Relaxed structures: PbO on MgAl2Se4

In the stack, the two sheets are strained by up to about 3% to share a cell.

The stack (Al24Mg12O20Pb20Se48), relaxed in r2SCAN+rVV10:
124
Lattice="7.8113 0 0 0 19.908 0 0 0 29.8151" pbc="T T F"
Se 1.953 3.308 7
Se 5.858 3.308 7
Se 0 6.626 7.001
Se 3.905 6.626 7.001
Se 1.953 9.944 7
Se 5.858 9.944 7
Se 0 13.263 7.001
Se 3.905 13.263 7.001
Se 1.953 16.58 7.001
Se 5.858 16.58 7.001
Se 0 19.898 7.002
Se 3.906 19.898 7.002
Al 0 2.213 8.056
Al 3.905 2.213 8.056
Al 1.953 5.531 8.058
Al 5.858 5.531 8.058
Al 0 8.849 8.056
Al 3.906 8.849 8.056
Al 1.953 12.167 8.058
Al 5.858 12.167 8.058
Al 0 15.485 8.055
Al 3.906 15.485 8.055
Al 1.953 18.803 8.058
Al 5.858 18.803 8.058
Se 0 2.226 10.341
Se 3.906 2.226 10.341
Se 1.953 5.548 10.343
Se 5.859 5.548 10.343
Se 0 8.863 10.341
Se 3.906 8.863 10.341
Se 1.953 12.183 10.343
Se 5.858 12.183 10.343
Se 0 15.498 10.341
Se 3.906 15.498 10.341
Se 1.953 18.819 10.344
Se 5.858 18.819 10.344
Mg 0 0.001 11.783
Mg 3.906 0.001 11.783
Mg 1.953 3.321 11.776
Mg 5.858 3.321 11.776
Mg 0 6.641 11.785
Mg 3.906 6.641 11.785
Mg 1.953 9.949 11.785
Mg 5.858 9.949 11.785
Mg 0 13.271 11.783
Mg 3.906 13.271 11.783
Mg 1.953 16.587 11.774
Mg 5.858 16.587 11.774
Se 1.952 1.093 13.234
Se 5.858 1.093 13.234
Se 0 4.408 13.23
Se 3.906 4.408 13.23
Se 1.952 7.728 13.226
Se 5.858 7.728 13.226
Se 0.001 11.044 13.227
Se 3.906 11.044 13.227
Se 1.952 14.365 13.231
Se 5.858 14.365 13.231
Se 0 17.681 13.234
Se 3.906 17.681 13.234
Al 1.952 1.107 15.521
Al 5.858 1.107 15.521
Al 0 4.422 15.516
Al 3.906 4.422 15.516
Al 1.951 7.745 15.51
Al 5.857 7.745 15.51
Al 0.001 11.053 15.512
Al 3.907 11.053 15.512
Al 1.952 14.376 15.517
Al 5.857 14.376 15.517
Al 0 17.694 15.523
Al 3.906 17.694 15.523
Se 3.904 0.011 16.582
Se 7.81 0.011 16.582
Se 1.955 3.333 16.585
Se 5.86 3.333 16.585
Se 3.901 6.652 16.558
Se 7.807 6.652 16.558
Se 1.956 9.962 16.576
Se 5.862 9.962 16.576
Se 3.902 13.271 16.566
Se 7.808 13.271 16.566
Se 1.954 16.595 16.588
Se 5.86 16.595 16.588
Pb 0.309 2.16 20.389
Pb 4.214 2.16 20.389
Pb 0.314 6.136 20.404
Pb 4.22 6.136 20.404
Pb 0.306 10.126 20.391
Pb 4.212 10.126 20.391
Pb 0.313 14.114 20.4
Pb 4.219 14.114 20.4
Pb 0.31 18.085 20.39
Pb 4.215 18.085 20.39
O 0.309 0.169 21.579
O 4.215 0.169 21.579
O 2.262 2.159 21.62
O 6.168 2.159 21.62
O 0.311 4.145 21.588
O 4.217 4.145 21.588
O 2.266 6.142 21.634
O 6.171 6.142 21.634
O 0.31 8.136 21.583
O 4.215 8.136 21.583
O 2.261 10.125 21.621
O 6.166 10.125 21.621
O 0.31 12.115 21.581
O 4.216 12.115 21.581
O 2.265 14.107 21.63
O 6.171 14.107 21.63
O 0.311 16.101 21.589
O 4.216 16.101 21.589
O 2.263 18.088 21.621
O 6.169 18.088 21.621
Pb 2.262 0.17 22.81
Pb 6.168 0.17 22.81
Pb 2.264 4.147 22.816
Pb 6.169 4.147 22.816
Pb 2.263 8.136 22.814
Pb 6.168 8.136 22.814
Pb 2.263 12.114 22.813
Pb 6.168 12.114 22.813
Pb 2.263 16.099 22.816
Pb 6.169 16.099 22.816
